Relaxed structures from a DFT study of NH3 adsorbed on bare Pd(111)

They can include metastable forms and reference structures, such as a clean host or a free molecule. Learned potentials proposed many of the starting structures, and made any amorphous part.

A slab (H3NPd64), relaxed in r2SCAN+rVV10 with the first 32 atoms held:
68
Lattice="11.0037 0 0 -5.5019 9.5295 0 0 0 24" pbc="T T F"
Pd 0 1.589 5
Pd 2.751 1.589 5
Pd 5.503 1.589 5
Pd 8.254 1.589 5
Pd -1.375 3.971 5
Pd 1.375 3.971 5
Pd 4.127 3.971 5
Pd 6.878 3.971 5
Pd -2.751 6.354 5
Pd 0 6.354 5
Pd 2.751 6.354 5
Pd 5.503 6.354 5
Pd -4.127 8.736 5
Pd -1.375 8.736 5
Pd 1.375 8.736 5
Pd 4.127 8.736 5
Pd 1.375 0.794 7.246
Pd 4.127 0.794 7.246
Pd 6.878 0.794 7.246
Pd 9.629 0.794 7.246
Pd 0 3.177 7.246
Pd 2.751 3.177 7.246
Pd 5.503 3.177 7.246
Pd 8.254 3.177 7.246
Pd -1.375 5.559 7.246
Pd 1.375 5.559 7.246
Pd 4.127 5.559 7.246
Pd 6.878 5.559 7.246
Pd -2.751 7.942 7.246
Pd 0 7.942 7.246
Pd 2.751 7.942 7.246
Pd 5.503 7.942 7.246
Pd 0.001 0.003 9.477
Pd 2.755 0.002 9.477
Pd -1.373 2.382 9.475
Pd 1.378 2.384 9.48
Pd 4.128 2.383 9.476
Pd 6.88 2.386 9.478
Pd -2.749 4.766 9.48
Pd 0.003 4.767 9.475
Pd 2.751 4.769 9.477
Pd 5.502 4.767 9.479
Pd -4.125 7.149 9.479
Pd -1.375 7.149 9.478
Pd 4.13 7.148 9.478
Pd 1.379 7.162 9.503
Pd 0.012 9.526 9.505
Pd 2.744 9.525 9.503
Pd 0.014 1.589 11.739
Pd 2.759 1.59 11.742
Pd 5.5 1.607 11.73
Pd 8.275 1.606 11.73
Pd -1.364 3.97 11.734
Pd 1.385 3.968 11.738
Pd 4.136 3.971 11.737
Pd 6.887 3.973 11.738
Pd 0.001 6.335 11.729
Pd 2.769 6.337 11.732
Pd -2.743 6.351 11.738
Pd 5.513 6.352 11.741
Pd -4.115 8.734 11.738
Pd -1.385 8.737 11.733
Pd 4.156 8.736 11.731
Pd 1.384 8.739 11.826
N 1.382 8.742 13.954
H 6.353 0.007 14.293
H 0.96 7.885 14.297
H 2.336 8.805 14.293

A slab (H3NPd64), relaxed in r2SCAN+rVV10 with the first 32 atoms held:
68
Lattice="11.0037 0 0 -5.5019 9.5295 0 0 0 24" pbc="T T F"
Pd 0 1.589 5
Pd 2.751 1.589 5
Pd 5.503 1.589 5
Pd 8.254 1.589 5
Pd -1.375 3.971 5
Pd 1.375 3.971 5
Pd 4.127 3.971 5
Pd 6.878 3.971 5
Pd -2.751 6.354 5
Pd 0 6.354 5
Pd 2.751 6.354 5
Pd 5.503 6.354 5
Pd -4.127 8.736 5
Pd -1.375 8.736 5
Pd 1.375 8.736 5
Pd 4.127 8.736 5
Pd 1.375 0.794 7.246
Pd 4.127 0.794 7.246
Pd 6.878 0.794 7.246
Pd 9.629 0.794 7.246
Pd 0 3.177 7.246
Pd 2.751 3.177 7.246
Pd 5.503 3.177 7.246
Pd 8.254 3.177 7.246
Pd -1.375 5.559 7.246
Pd 1.375 5.559 7.246
Pd 4.127 5.559 7.246
Pd 6.878 5.559 7.246
Pd -2.751 7.942 7.246
Pd 0 7.942 7.246
Pd 2.751 7.942 7.246
Pd 5.503 7.942 7.246
Pd 0.001 0 9.481
Pd 5.502 0.002 9.478
Pd -1.373 2.383 9.475
Pd 1.375 2.383 9.477
Pd 4.127 2.382 9.479
Pd 6.879 2.382 9.479
Pd -2.751 4.764 9.478
Pd 0.002 4.776 9.503
Pd 2.754 4.763 9.478
Pd 5.503 4.766 9.479
Pd -4.125 7.148 9.477
Pd -1.365 7.142 9.504
Pd 1.367 7.14 9.503
Pd 4.125 7.148 9.477
Pd -2.75 9.528 9.477
Pd 2.752 9.528 9.475
Pd 0.009 1.581 11.739
Pd 2.759 1.585 11.737
Pd 5.51 1.587 11.737
Pd 8.262 1.583 11.734
Pd -1.376 3.948 11.729
Pd 1.393 3.949 11.731
Pd 4.136 3.965 11.739
Pd 6.883 3.965 11.737
Pd 2.778 6.349 11.731
Pd 5.509 6.348 11.738
Pd -2.764 6.35 11.731
Pd -4.121 8.733 11.742
Pd -1.379 8.748 11.731
Pd 1.395 8.748 11.728
Pd 4.137 8.732 11.739
Pd 0.006 6.35 11.823
N 0.003 6.352 13.949
H 0.064 5.398 14.29
H -0.852 6.776 14.29
H 0.799 6.88 14.29

A slab (H3NPd64), relaxed in rev-vdW-DF2 with the first 32 atoms held:
68
Lattice="11.0752 0 0 -5.5376 9.5914 0 0 0 24.156" pbc="T T F"
Pd 0 1.599 5.033
Pd 2.769 1.599 5.033
Pd 5.539 1.599 5.033
Pd 8.308 1.599 5.033
Pd -1.384 3.997 5.033
Pd 1.384 3.997 5.033
Pd 4.154 3.997 5.033
Pd 6.923 3.997 5.033
Pd -2.769 6.395 5.033
Pd 0 6.395 5.033
Pd 2.769 6.395 5.033
Pd 5.539 6.395 5.033
Pd -4.154 8.793 5.033
Pd -1.384 8.793 5.033
Pd 1.384 8.793 5.033
Pd 4.154 8.793 5.033
Pd 1.384 0.799 7.293
Pd 4.154 0.799 7.293
Pd 6.923 0.799 7.293
Pd 9.692 0.799 7.293
Pd 0 3.198 7.293
Pd 2.769 3.198 7.293
Pd 5.539 3.198 7.293
Pd 8.308 3.198 7.293
Pd -1.384 5.595 7.293
Pd 1.384 5.595 7.293
Pd 4.154 5.595 7.293
Pd 6.923 5.595 7.293
Pd -2.769 7.994 7.293
Pd 0 7.994 7.293
Pd 2.769 7.994 7.293
Pd 5.539 7.994 7.293
Pd 2.766 0.001 9.537
Pd 5.535 0.004 9.537
Pd 8.305 0 9.535
Pd 11.073 0.002 9.541
Pd -1.385 2.4 9.535
Pd 1.38 2.401 9.537
Pd 4.15 2.4 9.539
Pd 6.92 2.4 9.54
Pd 2.768 4.797 9.537
Pd 5.535 4.798 9.539
Pd 8.302 4.797 9.537
Pd -4.155 7.197 9.537
Pd 4.149 7.197 9.537
Pd -0.002 4.81 9.562
Pd -1.377 7.19 9.563
Pd 1.371 7.189 9.561
Pd 0.001 1.596 11.81
Pd 2.77 1.599 11.809
Pd 5.538 1.601 11.809
Pd 8.308 1.598 11.806
Pd -1.393 3.979 11.798
Pd 1.394 3.981 11.801
Pd 4.156 3.995 11.811
Pd 6.92 3.995 11.809
Pd -2.788 6.395 11.801
Pd 2.788 6.395 11.801
Pd 5.538 6.394 11.809
Pd -4.155 8.794 11.813
Pd -1.394 8.809 11.8
Pd 1.396 8.809 11.798
Pd 4.157 8.793 11.81
Pd -0.001 6.395 11.9
N -0.001 6.396 14.043
H -0.046 5.432 14.385
H 0.857 6.837 14.385
H -0.811 6.917 14.387

A slab (H3NPd64), relaxed in vdW-DF2 with the first 32 atoms held:
68
Lattice="11.5682 0 0 -5.7841 10.0183 0 0 0 25.2312" pbc="T T F"
Pd 0 1.671 5.256
Pd 2.892 1.671 5.256
Pd 5.785 1.671 5.256
Pd 8.677 1.671 5.256
Pd -1.446 4.175 5.256
Pd 1.445 4.175 5.256
Pd 4.339 4.175 5.256
Pd 7.231 4.175 5.256
Pd -2.892 6.68 5.256
Pd 0 6.68 5.256
Pd 2.892 6.68 5.256
Pd 5.785 6.68 5.256
Pd -4.339 9.184 5.256
Pd -1.446 9.184 5.256
Pd 1.445 9.184 5.256
Pd 4.339 9.184 5.256
Pd 1.445 0.835 7.618
Pd 4.339 0.835 7.618
Pd 7.231 0.835 7.618
Pd 10.123 0.835 7.618
Pd 0 3.34 7.618
Pd 2.892 3.34 7.618
Pd 5.785 3.34 7.618
Pd 8.677 3.34 7.618
Pd -1.446 5.844 7.618
Pd 1.445 5.844 7.618
Pd 4.339 5.844 7.618
Pd 7.231 5.844 7.618
Pd -2.892 8.349 7.618
Pd 0 8.349 7.618
Pd 2.892 8.349 7.618
Pd 5.785 8.349 7.618
Pd -0.002 0.001 9.962
Pd 2.89 -0.001 9.956
Pd 5.782 0.003 9.958
Pd 8.675 -0.001 9.955
Pd -1.446 2.506 9.955
Pd 1.441 2.508 9.957
Pd 4.336 2.506 9.96
Pd 7.229 2.506 9.961
Pd 0 5.027 9.991
Pd 2.892 5.009 9.958
Pd 5.782 5.012 9.96
Pd 8.673 5.01 9.958
Pd -4.337 7.516 9.956
Pd -1.434 7.507 9.993
Pd 1.431 7.506 9.991
Pd 4.334 7.517 9.956
Pd 0.004 1.664 12.331
Pd 2.896 1.669 12.329
Pd 5.788 1.672 12.33
Pd 8.681 1.667 12.328
Pd -1.454 4.149 12.317
Pd 1.462 4.15 12.322
Pd 4.345 4.171 12.333
Pd 7.231 4.171 12.33
Pd -2.916 6.679 12.322
Pd 2.922 6.678 12.321
Pd 5.787 6.677 12.329
Pd -4.338 9.184 12.334
Pd -1.458 9.206 12.321
Pd 1.465 9.204 12.318
Pd 4.346 9.183 12.331
Pd 0.001 6.679 12.438
N -0.002 6.681 14.682
H -0.271 5.764 15.03
H 0.927 6.906 15.031
H -0.661 7.373 15.031

A slab (H3NPd64), relaxed in RPBE with the first 32 atoms held:
68
Lattice="11.2557 0 0 -5.6278 9.7477 0 0 0 24.5496" pbc="T T F"
Pd 0 1.625 5.114
Pd 2.814 1.625 5.114
Pd 5.629 1.625 5.114
Pd 8.443 1.625 5.114
Pd -1.406 4.062 5.114
Pd 1.407 4.062 5.114
Pd 4.221 4.062 5.114
Pd 7.036 4.062 5.114
Pd -2.814 6.5 5.114
Pd 0 6.5 5.114
Pd 2.814 6.5 5.114
Pd 5.629 6.5 5.114
Pd -4.221 8.936 5.114
Pd -1.407 8.936 5.114
Pd 1.407 8.936 5.114
Pd 4.221 8.936 5.114
Pd 1.407 0.812 7.412
Pd 4.221 0.812 7.412
Pd 7.035 0.812 7.412
Pd 9.85 0.812 7.412
Pd 0 3.25 7.412
Pd 2.814 3.25 7.412
Pd 5.629 3.25 7.412
Pd 8.443 3.25 7.412
Pd -1.407 5.686 7.412
Pd 1.406 5.686 7.412
Pd 4.221 5.686 7.412
Pd 7.035 5.686 7.412
Pd -2.814 8.124 7.412
Pd 0 8.124 7.412
Pd 2.814 8.124 7.412
Pd 5.629 8.124 7.412
Pd 2.81 0.001 9.688
Pd 5.624 0.005 9.688
Pd 8.438 0.001 9.687
Pd 11.252 0.003 9.693
Pd -1.409 2.44 9.686
Pd 1.401 2.441 9.688
Pd 4.216 2.439 9.691
Pd 7.031 2.439 9.691
Pd -0.003 4.893 9.72
Pd 2.812 4.875 9.688
Pd 5.624 4.878 9.691
Pd 8.436 4.876 9.688
Pd -4.223 7.315 9.688
Pd -1.397 7.306 9.723
Pd 1.39 7.305 9.72
Pd 4.215 7.315 9.688
Pd -0.002 1.623 11.996
Pd 2.812 1.627 11.994
Pd 5.625 1.63 11.995
Pd 8.441 1.625 11.992
Pd -1.42 4.043 11.981
Pd 1.415 4.045 11.986
Pd 4.221 4.062 11.997
Pd 7.03 4.062 11.995
Pd -2.838 6.501 11.986
Pd 2.834 6.5 11.984
Pd 5.625 6.5 11.994
Pd -4.226 8.939 11.998
Pd 4.222 8.938 11.996
Pd -1.421 8.957 11.984
Pd 1.417 8.956 11.982
Pd -0.003 6.501 12.123
N -0.001 6.5 14.329
H -0.258 5.577 14.68
H 0.928 6.737 14.678
H -0.67 7.184 14.683
